Relaxed point defects in Al4CO4 (Cc)

Each is one defect in a periodic cell, named by the atoms that it adds and removes. Nearby atoms may have rearranged, and its site needn't be the most stable one. Unless it was free, the lattice is the bulk crystal's, which may come from another functional.

One interstitial C atom (Al32C9O32, charge -2), loosely relaxed in r2SCAN:
73
Lattice="2.9181 5.4306 -7.5447 2.9181 -5.4306 -7.5447 -10.395 0 0.0073" pbc="T T T"
Al 1.155 -0.845 -13.559
O 0.472 0.764 -13.058
O -1.893 -0.857 -12.89
Al -1.308 0.86 -12.804
Al 4.056 -1.589 -12.738
O 4.715 0.228 -12.465
C -4.284 0.709 -12.144
Al 1.556 1.823 -12.073
O 1.112 -1.855 -12.019
Al -3.511 -1.046 -12.034
O -1.584 1.285 -11.062
O 3.619 -1.537 -10.938
Al -3.384 1.642 -10.67
Al 1.949 -0.971 -10.618
C 1.498 0.866 -10.404
C -3.654 -1.954 -10.317
Al -5.492 -1.899 -9.754
Al -0.346 0.898 -9.8
Al -5.49 3.577 -9.784
O -0.971 -0.707 -9.271
O -6.167 1.964 -9.272
O -6.164 -3.507 -9.245
O 1.691 -1.885 -9.112
O -3.472 0.765 -9.081
Al 2.442 1.836 -9.062
O 1.734 3.515 -9.148
Al 2.425 -3.552 -9.047
Al -2.736 -0.892 -9.032
Al -5.04 -4.498 -8.252
O -0.382 -3.445 -8.334
Al -5.057 0.933 -8.259
O -0.298 1.939 -8.284
Al 0.147 3.715 -8.269
Al 0.109 -1.754 -8.229
O -5.493 -0.845 -8.237
O -5.498 4.582 -8.235
O 2.267 -3.944 -7.312
O -2.923 -1.275 -7.255
O 2.256 1.384 -7.313
O -2.938 4.085 -7.291
Al -4.643 3.662 -6.86
Al -4.618 -1.721 -6.846
Al 0.525 1.089 -6.845
C -5.05 -3.526 -6.616
C 0.07 -0.723 -6.594
C -5.12 1.851 -6.595
C 0.031 4.576 -6.607
Al 0.86 -4.607 -6.418
Al -6.889 -3.521 -6.063
Al -1.738 -0.799 -5.996
Al -6.948 1.776 -6.012
O -7.598 -1.855 -5.581
O -2.398 0.817 -5.51
O -7.547 3.336 -5.478
O 0.148 -3.312 -5.428
O 0.303 2.04 -5.364
Al 1.018 -1.737 -5.299
O -4.893 -0.782 -5.348
Al -4.173 0.893 -5.252
O -1.81 -1.823 -4.467
Al -6.479 -0.987 -4.475
O -6.93 0.779 -4.468
Al -1.258 1.828 -4.495
O 0.794 -1.368 -3.507
O -4.407 1.304 -3.507
Al -0.928 -0.943 -3.087
Al -6.114 1.684 -3.063
C -6.581 -1.913 -2.809
C -1.385 0.867 -2.836
Al -3.211 0.922 -2.192
O -3.865 -0.739 -1.772
O -6.395 0.717 -1.594
Al -5.63 -0.926 -1.501

One interstitial C atom (Al32C9O32, charge -4), loosely relaxed in r2SCAN:
73
Lattice="2.9181 5.4306 -7.5447 2.9181 -5.4306 -7.5447 -10.395 0 0.0073" pbc="T T T"
Al 1.241 -0.864 -13.496
O 0.496 0.659 -13.079
O -1.949 -0.798 -12.884
Al -1.224 0.927 -12.863
Al -3.563 -0.96 -12.109
O -4.083 0.791 -12.089
O 1.19 -1.937 -12.018
Al 1.726 1.991 -11.979
O 3.721 -1.319 -11.124
O -1.552 1.298 -11.083
Al -3.27 1.741 -10.69
Al 1.985 -0.987 -10.632
C -3.669 -1.878 -10.449
C 1.483 0.805 -10.413
Al -5.481 -1.729 -9.83
Al -0.317 0.848 -9.836
Al -5.645 3.612 -9.799
O -0.973 -0.794 -9.367
Al 2.528 2.068 -9.416
O -6.158 -3.228 -9.301
O 1.725 -1.975 -9.171
O -3.484 0.778 -9.188
Al 2.529 -3.697 -9.113
Al -2.743 -0.887 -9.125
O -6.103 1.945 -9.083
O 1.488 3.529 -9.029
Al -5.29 -4.642 -8.393
O -0.402 -3.556 -8.341
Al 0.14 -1.799 -8.318
O -5.476 -0.794 -8.269
O -0.438 1.822 -8.281
Al -0.074 3.613 -8.26
Al -5.001 0.952 -8.187
O -4.859 4.381 -8.152
O -3.013 -1.293 -7.408
O 2.198 -4.036 -7.346
O 2.215 1.418 -7.33
O -2.718 3.829 -7.176
Al 0.487 -4.508 -7.014
Al -4.676 -1.816 -6.91
Al 0.538 0.957 -6.932
C -5.189 -3.63 -6.678
C 0.029 -0.852 -6.659
Al -4.424 3.546 -6.684
C 0.091 4.562 -6.626
C -5.093 1.816 -6.488
Al -7.008 -3.592 -6.072
Al -1.818 -0.969 -6.069
Al -6.976 1.828 -6.1
O 0.16 -3.562 -5.637
O -7.68 -1.981 -5.616
O -7.602 3.456 -5.56
O -2.448 0.687 -5.547
O -5.019 -0.852 -5.43
O 0.247 1.911 -5.398
Al 0.893 -1.931 -5.286
Al 1.007 3.583 -5.321
Al -4.212 0.75 -5.234
O -2.319 -2.169 -4.931
Al -6.608 -0.993 -4.558
O -7.049 0.802 -4.551
Al -1.346 1.699 -4.527
C 0.32 -2.084 -3.498
O -4.519 1.231 -3.525
Al -6.228 1.697 -3.14
C -6.671 -1.896 -2.907
C -1.541 0.881 -2.847
Al -0.604 -0.74 -2.601
Al -3.337 0.795 -2.261
O -4.094 -0.746 -1.68
O -6.537 0.787 -1.669
O -9.62 -0.094 -1.613
Al -5.944 -0.942 -1.393

One interstitial C atom (Al32C9O32, charge +3, atomic moments summing to 0.6 μB), loosely relaxed in r2SCAN:
73
Lattice="2.9181 5.4306 -7.5447 2.9181 -5.4306 -7.5447 -10.395 0 0.0073" pbc="T T T"
Al 1.229 -0.884 -13.576
O 0.543 0.741 -13.07
O -1.925 -0.887 -12.867
Al -1.162 0.707 -12.671
O -3.796 0.843 -12.223
Al -3.52 -1.123 -12.081
O 1.178 -1.913 -12.037
Al 1.63 1.73 -12.001
O 3.693 -1.494 -11.027
O -1.472 1.295 -10.999
Al 2.001 -0.989 -10.676
Al -3.15 1.765 -10.538
C -3.698 -1.928 -10.366
C 1.514 0.792 -10.352
Al -5.506 -1.936 -9.775
Al -0.287 0.85 -9.732
Al -5.515 3.525 -9.703
O -1.052 -0.752 -9.312
O -6.182 1.904 -9.259
O -6.139 -3.528 -9.158
O -3.568 0.709 -9.169
Al 2.473 -3.679 -9.072
O 1.746 -1.86 -9.064
O 1.716 3.434 -9.096
Al -2.814 -0.918 -9.05
Al 2.448 1.777 -9.024
Al -0.111 -1.888 -8.383
O -0.424 -3.614 -8.267
Al -5.065 -4.617 -8.223
O -5.642 -0.944 -8.172
Al -5.107 0.893 -8.237
O -0.291 1.85 -8.206
Al 0.153 3.645 -8.22
O -5.494 4.515 -8.162
O 2.106 -3.528 -7.321
Al 2.131 -1.649 -7.255
O -2.973 -1.409 -7.277
O 2.291 1.17 -7.274
O -2.903 4.054 -7.259
Al 0.528 0.944 -6.85
Al 0.577 -4.382 -6.812
Al -4.685 -1.757 -6.79
Al -4.591 3.581 -6.824
C 0.185 -0.97 -6.698
C -5.104 1.79 -6.566
C 0.154 4.632 -6.576
C -5.182 -3.668 -6.45
Al -1.725 -0.932 -6.038
Al -6.933 1.753 -5.976
O -7.752 -1.504 -5.59
C -6.171 -3.727 -5.521
O -2.363 0.676 -5.531
O -7.596 3.384 -5.539
O 0.276 1.886 -5.375
O 0.298 -3.512 -5.271
O -4.911 -0.851 -5.304
Al 1.029 3.561 -5.264
Al -4.161 0.819 -5.232
Al 0.915 -1.844 -5.073
O -1.663 -1.899 -4.497
Al -1.309 1.733 -4.497
Al -6.512 -0.945 -4.444
O -6.924 0.827 -4.413
O -4.407 1.269 -3.48
O 0.765 -1.371 -3.384
Al -0.961 -1.008 -3.013
Al -6.115 1.684 -3.031
C -6.627 -1.904 -2.799
C -1.419 0.814 -2.812
Al -3.246 0.78 -2.219
O -3.877 -0.837 -1.734
Al -5.65 -0.933 -1.47
O -6.4 0.746 -1.512

One interstitial C atom (Al32C9O32, charge -1, atomic moments summing to 0.6 μB), loosely relaxed in r2SCAN:
73
Lattice="2.9181 5.4306 -7.5447 2.9181 -5.4306 -7.5447 -10.395 0 0.0073" pbc="T T T"
Al 1.165 -0.849 -13.563
O 0.48 0.766 -13.067
O -1.948 -0.825 -12.893
Al 4.049 -1.58 -12.767
Al -1.291 0.865 -12.814
O 4.817 0.269 -12.516
C -4.324 0.705 -12.149
Al 1.563 1.817 -12.063
O 1.124 -1.853 -12.026
Al -3.5 -1.098 -11.976
O -1.561 1.265 -11.061
O 3.651 -1.479 -10.961
Al -3.301 1.656 -10.66
Al 1.961 -0.967 -10.631
C 1.504 0.86 -10.4
C -3.649 -1.97 -10.281
Al -0.326 0.872 -9.788
Al -5.5 3.569 -9.775
Al -5.493 -1.889 -9.749
O -6.152 -3.502 -9.262
O -0.964 -0.744 -9.267
O -6.162 1.951 -9.275
Al 2.449 -3.555 -9.075
O 1.693 -1.898 -9.137
O -3.485 0.748 -9.117
Al 2.446 1.831 -9.056
O 1.731 3.506 -9.142
Al -2.732 -0.904 -9.009
O -0.304 1.924 -8.28
Al 0.146 3.697 -8.267
Al -5.05 -4.504 -8.249
O -0.271 -3.524 -8.226
Al 0.14 -1.75 -8.222
O -5.493 -0.846 -8.227
Al -5.058 0.932 -8.25
O -5.503 4.578 -8.234
O 2.263 -3.914 -7.334
O 2.256 1.388 -7.303
O -2.946 4.081 -7.278
O -2.93 -1.291 -7.242
Al -4.656 3.666 -6.851
Al -4.628 -1.721 -6.832
Al 0.527 1.081 -6.839
Al 0.66 -4.46 -6.712
C -5.09 -3.532 -6.599
C 0.065 -0.732 -6.59
C -5.121 1.853 -6.584
C 0.046 4.613 -6.622
Al -6.937 -3.446 -6.083
Al -1.745 -0.803 -5.986
Al -6.952 1.781 -6.003
O -7.619 -1.832 -5.567
O -2.401 0.813 -5.509
O -7.543 3.35 -5.46
O 0.159 -3.332 -5.424
O 0.301 2.057 -5.373
Al 0.996 -1.735 -5.279
O -4.897 -0.779 -5.335
Al -4.173 0.898 -5.238
O -1.807 -1.831 -4.462
Al -6.485 -0.971 -4.469
O -6.931 0.787 -4.454
Al -1.26 1.826 -4.504
O 0.789 -1.376 -3.496
O -4.4 1.312 -3.479
Al -0.932 -0.954 -3.079
Al -6.117 1.67 -3.046
C -6.59 -1.93 -2.817
C -1.382 0.861 -2.843
Al -3.197 0.892 -2.194
O -3.874 -0.75 -1.765
O -6.397 0.703 -1.58
Al -5.64 -0.944 -1.491

One interstitial C atom (Al32C9O32, charge -3, atomic moments summing to 0.5 μB), loosely relaxed in r2SCAN:
73
Lattice="2.9181 5.4306 -7.5447 2.9181 -5.4306 -7.5447 -10.395 0 0.0073" pbc="T T T"
Al 1.246 -0.88 -13.492
O 0.513 0.653 -13.045
O -1.938 -0.798 -12.883
Al -1.226 0.93 -12.872
Al -3.561 -0.959 -12.117
O -4.074 0.796 -12.108
O 1.193 -1.939 -12.003
Al 1.652 1.942 -12.032
O 3.717 -1.315 -11.124
O -1.54 1.314 -11.093
Al -3.264 1.75 -10.709
Al 1.992 -0.975 -10.637
C -3.674 -1.88 -10.458
C 1.512 0.841 -10.394
Al -5.484 -1.739 -9.837
Al -0.323 0.857 -9.845
Al -5.619 3.678 -9.759
O -0.982 -0.781 -9.392
O -6.172 -3.239 -9.305
O 1.702 -1.966 -9.185
O -3.512 0.788 -9.216
Al 2.51 -3.665 -9.109
Al -2.76 -0.872 -9.139
Al 2.423 1.903 -9.099
O -6.185 1.999 -9.126
O 1.532 3.475 -8.977
Al -5.268 -4.632 -8.395
Al 0.107 -1.805 -8.352
O -0.403 -3.566 -8.334
O -5.506 -0.773 -8.294
O -0.421 1.819 -8.277
Al -5.035 0.98 -8.239
Al -0.073 3.614 -8.25
O -4.83 4.391 -8.137
O -3.026 -1.27 -7.419
O 2.195 -4.031 -7.347
O 2.203 1.372 -7.304
O -2.703 3.822 -7.171
Al 0.489 -4.51 -6.998
Al -4.69 -1.794 -6.93
Al 0.488 0.944 -6.902
C -5.169 -3.621 -6.695
C 0.003 -0.864 -6.694
Al -4.413 3.542 -6.678
C 0.095 4.56 -6.619
C -5.107 1.814 -6.523
Al -6.982 -3.599 -6.091
Al -1.837 -0.966 -6.076
Al -6.967 1.82 -6.064
O -7.648 -1.978 -5.659
O 0.182 -3.582 -5.582
O -7.605 3.447 -5.571
O -2.445 0.692 -5.54
Al 0.935 -1.939 -5.407
O -5.019 -0.847 -5.438
O 0.243 1.903 -5.386
Al -4.217 0.755 -5.254
Al 1.008 3.582 -5.312
O -2.324 -2.169 -4.937
Al -6.601 -0.997 -4.559
O -7.046 0.798 -4.543
Al -1.35 1.692 -4.505
C 0.431 -1.899 -3.599
O -4.506 1.237 -3.538
Al -6.215 1.699 -3.137
C -6.668 -1.894 -2.905
C -1.529 0.849 -2.827
Al -0.616 -0.772 -2.518
Al -3.341 0.785 -2.263
O -4.078 -0.762 -1.686
O -6.517 0.789 -1.668
O -9.583 -0.14 -1.616
Al -5.93 -0.945 -1.393

One interstitial Al atom (Al33C8O32, charge +3), relaxed in r2SCAN:
73
Lattice="2.9181 5.4306 -7.5447 2.9181 -5.4306 -7.5447 -10.395 0 0.0073" pbc="T T T"
Al 1.113 -0.809 -13.557
O 0.509 0.796 -13.027
Al -1.235 1.002 -12.787
O -1.851 -0.878 -12.685
Al -3.691 -0.885 -12.064
O -4.026 0.855 -12.035
Al 1.66 1.792 -12.034
O 0.737 -1.892 -11.921
Al -1.129 -1.855 -11.242
O 3.722 -1.403 -11.066
O -1.483 1.321 -11.029
Al -3.2 1.761 -10.616
Al 2.077 -0.921 -10.532
C -3.535 -1.859 -10.429
C 1.561 0.859 -10.358
Al -5.442 -1.849 -9.806
Al -0.251 0.942 -9.798
Al -5.508 3.602 -9.793
O -0.915 -0.946 -9.583
O -6.087 -3.458 -9.308
O -6.152 1.989 -9.262
O 1.782 -1.948 -9.128
O -3.438 0.788 -9.131
O 1.698 3.511 -9.133
Al 2.52 -3.624 -9.046
Al -2.768 -0.865 -8.987
Al 2.468 1.87 -9.012
Al -5.03 -4.474 -8.25
O -5.408 -0.828 -8.291
Al -5.036 0.981 -8.271
O -0.344 1.905 -8.277
Al 0.118 3.693 -8.271
O -0.286 -3.523 -8.246
Al 0.223 -1.787 -8.246
O -5.502 4.626 -8.232
O 2.261 -4.047 -7.291
O -2.936 -1.336 -7.276
O 2.211 1.443 -7.258
O -2.975 4.16 -7.273
Al 0.489 1.035 -6.86
Al -4.662 3.712 -6.897
Al 0.544 -4.432 -6.842
Al -4.659 -1.736 -6.841
C 0.047 -0.787 -6.653
C -5.134 -3.553 -6.58
C -5.128 1.923 -6.588
C 0.014 4.62 -6.576
Al -6.975 -3.543 -6.018
Al -1.752 -0.878 -6.005
Al -6.964 1.868 -6.019
O -7.617 -1.923 -5.539
O -2.434 0.736 -5.513
O -7.628 3.493 -5.518
O 0.296 -3.45 -5.38
O -4.922 -0.757 -5.351
O 0.164 2.01 -5.379
Al 0.999 -1.774 -5.291
Al -4.188 0.877 -5.338
Al 0.985 3.624 -5.297
O -1.744 -1.88 -4.484
Al -6.519 -0.956 -4.494
O -6.916 0.844 -4.483
Al -1.359 1.737 -4.482
O 0.786 -1.366 -3.522
O -4.298 1.696 -3.523
Al -0.927 -0.978 -3.082
Al -6.198 1.707 -3.08
C -6.592 -1.868 -2.82
C -1.373 0.842 -2.818
Al -3.165 0.878 -2.188
O -3.891 -0.703 -1.775
O -6.364 0.794 -1.595
Al -5.658 -0.884 -1.497

One interstitial Al atom (Al33C8O32, charge +2, atomic moments summing to 0.5 μB), loosely relaxed in r2SCAN:
73
Lattice="2.9181 5.4306 -7.5447 2.9181 -5.4306 -7.5447 -10.395 0 0.0073" pbc="T T T"
Al 1.201 -0.811 -13.578
O 0.516 0.786 -13.051
Al -1.235 0.976 -12.796
O -1.969 -0.806 -12.74
Al -3.75 -0.855 -12.093
O 1.267 -1.84 -12.05
O -4.081 0.882 -12.02
Al 1.651 1.787 -12.044
Al -1.463 -1.812 -11.083
O 3.812 -1.355 -11.068
O -1.495 1.33 -11.038
Al 2.083 -0.947 -10.628
Al -3.209 1.781 -10.621
C -3.478 -1.874 -10.439
C 1.556 0.844 -10.377
Al -5.422 -1.851 -9.802
Al -0.258 0.942 -9.795
Al -5.507 3.605 -9.776
O -1.003 -0.797 -9.424
O -6.084 -3.453 -9.312
O -6.147 1.984 -9.268
O 1.78 -1.921 -9.162
O 1.732 3.502 -9.151
Al 2.502 -3.593 -9.073
O -3.473 0.817 -9.134
Al 2.471 1.849 -9.043
Al -2.81 -0.818 -8.925
O -0.288 -3.511 -8.281
Al 0.208 -1.763 -8.282
O -5.364 -0.833 -8.298
O -0.308 1.913 -8.272
Al 0.162 3.695 -8.28
Al -5.068 -4.488 -8.222
Al -5.052 0.995 -8.247
O -5.515 4.608 -8.207
O 2.27 -4.004 -7.312
O 2.248 1.413 -7.292
O -2.949 -1.329 -7.235
O -2.96 4.15 -7.245
Al 0.554 -4.409 -6.88
Al 0.533 1.012 -6.877
Al -4.666 -1.74 -6.821
Al -4.655 3.709 -6.849
C 0.059 -0.799 -6.652
C -5.148 -3.548 -6.567
C -5.133 1.911 -6.558
C 0.094 4.644 -6.626
Al -6.985 -3.528 -6.015
Al -1.738 -0.852 -5.994
Al -6.976 1.857 -6.015
O -7.626 -1.921 -5.531
O -2.42 0.762 -5.508
O -7.637 3.48 -5.521
O 0.291 -3.452 -5.395
O -4.958 -0.759 -5.367
O 0.272 1.956 -5.387
Al 0.993 -1.778 -5.29
Al -4.189 0.873 -5.278
Al 0.971 3.62 -5.302
O -1.737 -1.876 -4.487
Al -6.535 -0.948 -4.492
O -7.021 0.828 -4.489
Al -1.296 1.776 -4.503
O 0.796 -1.371 -3.519
O -4.471 1.325 -3.485
Al -0.916 -0.97 -3.088
Al -6.236 1.619 -3.075
C -6.593 -1.848 -2.809
C -1.375 0.845 -2.837
Al -3.193 0.861 -2.229
O -3.88 -0.738 -1.749
Al -5.647 -0.884 -1.472
O -6.415 0.781 -1.548

O in place of one C atom (Al32C7O33, charge +1, atomic moments summing to 0.5 μB), loosely relaxed in r2SCAN:
72
Lattice="2.9181 5.4306 -7.5447 2.9181 -5.4306 -7.5447 -10.395 0 0.0073" pbc="T T T"
Al 1.135 -0.848 -13.607
O 0.47 0.763 -13.071
O -2.029 -0.736 -12.887
Al -1.296 0.93 -12.79
O 1.137 -1.887 -12.08
Al 1.593 1.762 -12.051
Al -3.616 -0.95 -12.027
O -4.074 0.849 -11.984
O 3.674 -1.385 -11.072
O -1.569 1.414 -11.012
Al 1.946 -0.997 -10.668
Al -3.281 1.619 -10.556
C -3.699 -1.898 -10.366
C 1.469 0.809 -10.403
O -3.875 3.204 -9.925
Al -5.538 -1.856 -9.797
Al -0.337 0.875 -9.782
Al -5.646 3.504 -9.651
O -6.199 -3.465 -9.284
O -0.983 -0.74 -9.281
O -6.218 1.874 -9.289
O 1.686 -1.944 -9.178
O 1.718 3.471 -9.161
O -3.499 0.713 -9.078
Al 2.385 1.775 -9.061
Al 2.419 -3.596 -9.043
Al -2.744 -0.942 -9.026
Al -5.1 -4.467 -8.27
O -0.331 -3.541 -8.282
Al 0.134 -1.76 -8.272
O -5.522 -0.854 -8.252
O -0.315 1.893 -8.261
Al 0.124 3.67 -8.289
Al -5.093 0.913 -8.227
O -5.519 4.601 -8.249
O 2.216 -3.942 -7.253
O -2.927 -1.364 -7.277
O 2.223 1.411 -7.298
O -2.978 4.122 -7.346
Al 0.504 -4.41 -6.866
Al -4.647 -1.744 -6.886
Al 0.517 0.997 -6.85
Al -4.668 3.734 -6.828
C -5.148 -3.54 -6.594
C 0.106 -0.834 -6.59
C -5.145 1.929 -6.609
C 0.049 4.633 -6.64
Al -6.986 1.924 -6.054
Al -6.962 -3.558 -5.984
Al -1.738 -0.868 -6.018
O -4.88 -0.714 -5.456
O -2.395 0.763 -5.546
O -7.642 3.531 -5.536
O 0.266 -3.478 -5.354
O 0.256 1.967 -5.378
O -7.557 -1.989 -5.26
Al -4.157 0.952 -5.305
Al 0.967 3.639 -5.294
Al 1.018 -1.821 -5.234
Al -6.409 -0.784 -4.56
O -1.739 -1.884 -4.492
O -7.018 0.904 -4.549
Al -1.314 1.77 -4.498
O 0.827 -1.394 -3.461
O -4.427 1.338 -3.537
Al -0.932 -0.988 -3.092
Al -6.152 1.73 -3.13
C -1.415 0.816 -2.826
Al -3.256 0.845 -2.26
O -3.954 -0.816 -1.81
O -6.5 0.694 -1.696
Al -5.73 -0.928 -1.587

O in place of one Al atom (Al31C8O33, charge +1), loosely relaxed in r2SCAN:
72
Lattice="2.9181 5.4306 -7.5447 2.9181 -5.4306 -7.5447 -10.395 0 0.0073" pbc="T T T"
Al 1.124 -0.883 -13.634
O 0.473 0.747 -13.077
O -2.07 -0.737 -12.95
Al -1.281 0.885 -12.847
O 1.187 -1.878 -12.056
Al -3.632 -0.984 -12.137
O -4.185 0.788 -12.06
Al 1.56 1.744 -12.059
O 3.685 -1.348 -11.055
O -1.552 1.264 -11.037
Al 1.946 -1 -10.659
Al -3.271 1.282 -10.659
C -3.679 -1.762 -10.412
C 1.474 0.811 -10.403
C -3.208 3.267 -10.209
Al -5.517 -1.811 -9.786
Al -0.315 0.851 -9.765
Al -6.528 3.701 -9.313
O -6.188 -3.373 -9.218
O -0.98 -0.735 -9.225
O -6.196 1.932 -9.238
O 1.699 -1.874 -9.122
Al 2.446 -3.527 -9.039
Al -2.736 -0.929 -8.989
O -3.49 0.793 -9.025
Al 2.418 1.597 -9.003
O 2.061 3.442 -8.967
Al -5.062 -4.429 -8.25
O -0.331 -3.541 -8.272
O -0.179 1.878 -8.253
Al 0.137 -1.77 -8.234
O -5.501 -0.802 -8.219
Al -5.085 0.975 -8.179
Al 0.234 3.653 -8.232
O -5.565 4.637 -8.214
O 2.193 -3.912 -7.254
O -2.949 -1.345 -7.256
O 2.278 1.238 -7.238
O -2.946 3.932 -7.185
Al 0.487 -4.399 -6.86
Al -4.645 -1.749 -6.863
Al -4.601 3.71 -6.867
Al 0.53 0.95 -6.814
C 0.052 4.65 -6.639
C -5.196 -3.505 -6.534
C 0.078 -0.858 -6.547
C -5.187 1.922 -6.541
Al -7.01 -3.559 -5.986
Al -1.762 -0.867 -5.993
Al -7.01 1.959 -6.024
O -7.698 3.527 -5.585
O -2.415 0.757 -5.511
O -4.951 -0.718 -5.395
O 0.284 1.977 -5.398
O 0.234 -3.496 -5.33
Al 0.925 3.668 -5.276
O -7.652 -1.985 -5.191
Al -4.164 0.982 -5.239
Al 0.88 -1.825 -5.114
Al -6.616 -0.63 -4.974
O -1.862 -1.929 -4.515
O -7.061 0.946 -4.478
Al -1.279 1.787 -4.505
O -4.431 1.316 -3.483
O 0.579 -1.359 -3.43
Al -1.361 -0.978 -3.015
Al -6.12 1.808 -3.015
C -1.329 0.923 -2.841
O -5.692 -1.155 -2.379
Al -3.172 0.861 -2.259
O -3.117 -0.954 -2.165
O -6.52 1.001 -1.579

O in place of one Al atom (Al31C8O33, charge +3), loosely relaxed in r2SCAN:
72
Lattice="2.9181 5.4306 -7.5447 2.9181 -5.4306 -7.5447 -10.395 0 0.0073" pbc="T T T"
Al 1.199 -0.909 -13.569
O 0.559 0.748 -13.28
O -1.969 -0.781 -12.809
Al -1.146 0.832 -12.734
O -4.338 0.637 -12.165
Al 1.553 1.788 -12.196
O 1.056 -1.949 -12.099
Al -3.649 -0.932 -12.026
O 3.566 -1.343 -11.031
O -0.36 1.092 -10.877
O -2.514 2.428 -10.81
Al 1.789 -1.056 -10.695
C 1.184 0.799 -10.579
C -3.769 -1.932 -10.391
Al -5.584 -1.827 -9.803
Al -1.276 0.926 -9.321
O -6.344 1.81 -9.283
Al -6.498 3.574 -9.319
O -6.214 -3.425 -9.213
O 1.635 -1.912 -9.153
O -1.087 -0.841 -9.179
Al 2.213 1.577 -9.098
O 1.919 3.464 -9.144
Al 2.406 -3.554 -9.025
Al -2.854 -1.08 -8.991
O -3.102 0.759 -8.947
Al -4.911 0.97 -8.362
O -0.349 -3.556 -8.259
O -5.385 -0.804 -8.279
Al -5.151 -4.466 -8.215
Al 0.096 -1.763 -8.218
O -0.313 1.933 -8.193
Al 0.237 3.677 -8.239
O -5.578 4.576 -8.202
O 2.214 -3.947 -7.281
O 2.188 1.321 -7.321
O -2.97 4.072 -7.289
O -2.947 -1.488 -7.235
Al 0.535 -4.424 -6.852
Al -4.657 -1.796 -6.866
Al 0.513 0.977 -6.776
Al -4.684 3.714 -6.776
C -5.141 1.895 -6.675
C 0.092 4.614 -6.619
C -5.139 -3.592 -6.482
C 0.071 -0.836 -6.535
Al -6.988 1.904 -6.124
Al -1.784 -0.884 -6.038
Al -7.006 -3.698 -5.914
O -7.628 3.452 -5.56
O -2.424 0.741 -5.548
O 0.245 -3.482 -5.359
O -4.94 -0.734 -5.432
O -7.627 -2.033 -5.295
Al -4.18 0.952 -5.314
O 0.273 1.98 -5.339
Al 0.973 -1.848 -5.185
Al 1.013 3.658 -5.241
Al -6.575 -0.754 -4.865
O -7.044 0.873 -4.567
O -1.85 -1.896 -4.509
Al -1.311 1.744 -4.524
O -4.487 1.272 -3.527
O 0.717 -1.364 -3.449
C -5.816 -1.921 -3.162
Al -1.046 -0.951 -3.203
Al -6.208 1.735 -3.152
C -1.407 0.847 -2.83
Al -3.22 0.941 -2.28
O -3.842 -0.763 -1.773
O -6.542 0.686 -1.697
Al -5.492 -0.597 -1.238

O in place of one Al atom (Al31C8O33, charge -1), loosely relaxed in r2SCAN:
72
Lattice="2.9181 5.4306 -7.5447 2.9181 -5.4306 -7.5447 -10.395 0 0.0073" pbc="T T T"
Al 1.148 -0.826 -13.579
O 0.461 0.783 -13.095
O -1.961 -0.813 -12.998
Al -1.313 0.883 -12.848
Al -3.563 -1.095 -12.171
O -4.097 0.609 -12.176
O 1.138 -1.822 -12.04
Al 1.543 1.817 -12.044
O -1.589 1.26 -11.08
O 3.679 -1.358 -11.048
Al -3.352 1.442 -10.765
Al 1.951 -0.934 -10.635
C -3.677 -1.892 -10.451
C 1.454 0.87 -10.396
Al -5.489 -1.853 -9.816
Al -0.361 0.91 -9.795
Al -5.722 3.519 -9.818
O -6.193 -3.448 -9.287
O -0.958 -0.714 -9.308
O -6.262 1.904 -9.256
O -3.527 0.748 -9.154
O 1.682 -1.862 -9.127
Al -2.725 -0.948 -9.124
O 1.676 3.523 -9.111
Al 2.42 -3.517 -9.021
Al 2.351 1.824 -9.032
O -5.405 4.552 -8.364
Al -5.084 -4.47 -8.293
O -5.477 -0.871 -8.251
O -0.35 1.941 -8.26
O -0.326 -3.472 -8.246
Al 0.096 -1.69 -8.205
Al -5.106 0.908 -8.247
Al 0.12 3.721 -8.226
O -2.832 -1.521 -7.463
O -2.916 4.104 -7.384
O 2.172 1.362 -7.307
O 2.2 -3.848 -7.23
Al -4.557 -1.769 -6.874
Al -4.624 3.647 -6.926
Al 0.493 -4.346 -6.832
Al 0.459 1.004 -6.825
C -5.179 -3.548 -6.61
C -5.157 1.868 -6.612
C 0.063 4.688 -6.581
C -0.023 -0.799 -6.515
Al -2.029 -0.829 -5.966
Al -7.014 1.795 -6.025
Al -6.973 -3.544 -5.929
O -7.647 3.482 -5.661
O -2.354 0.954 -5.597
O -4.133 -0.811 -5.501
O 0.262 2.029 -5.379
O 0.208 -3.429 -5.334
Al -4.163 0.908 -5.273
Al 1.011 3.671 -5.281
Al 0.965 -1.753 -5.167
O -7.63 -2.156 -4.921
O -7.09 0.987 -4.509
Al -1.295 1.836 -4.497
O -1.853 -1.87 -4.434
O 0.603 -1.335 -3.455
O -4.428 1.36 -3.52
C -7.103 -2.273 -3.405
Al -6.201 1.682 -3.198
O -5.99 -1.465 -3.073
Al -1.078 -0.935 -3.07
C -1.418 0.911 -2.817
Al -3.237 0.975 -2.247
O -3.836 -0.651 -1.711
Al -5.594 -0.737 -1.555
O -6.428 0.828 -1.613
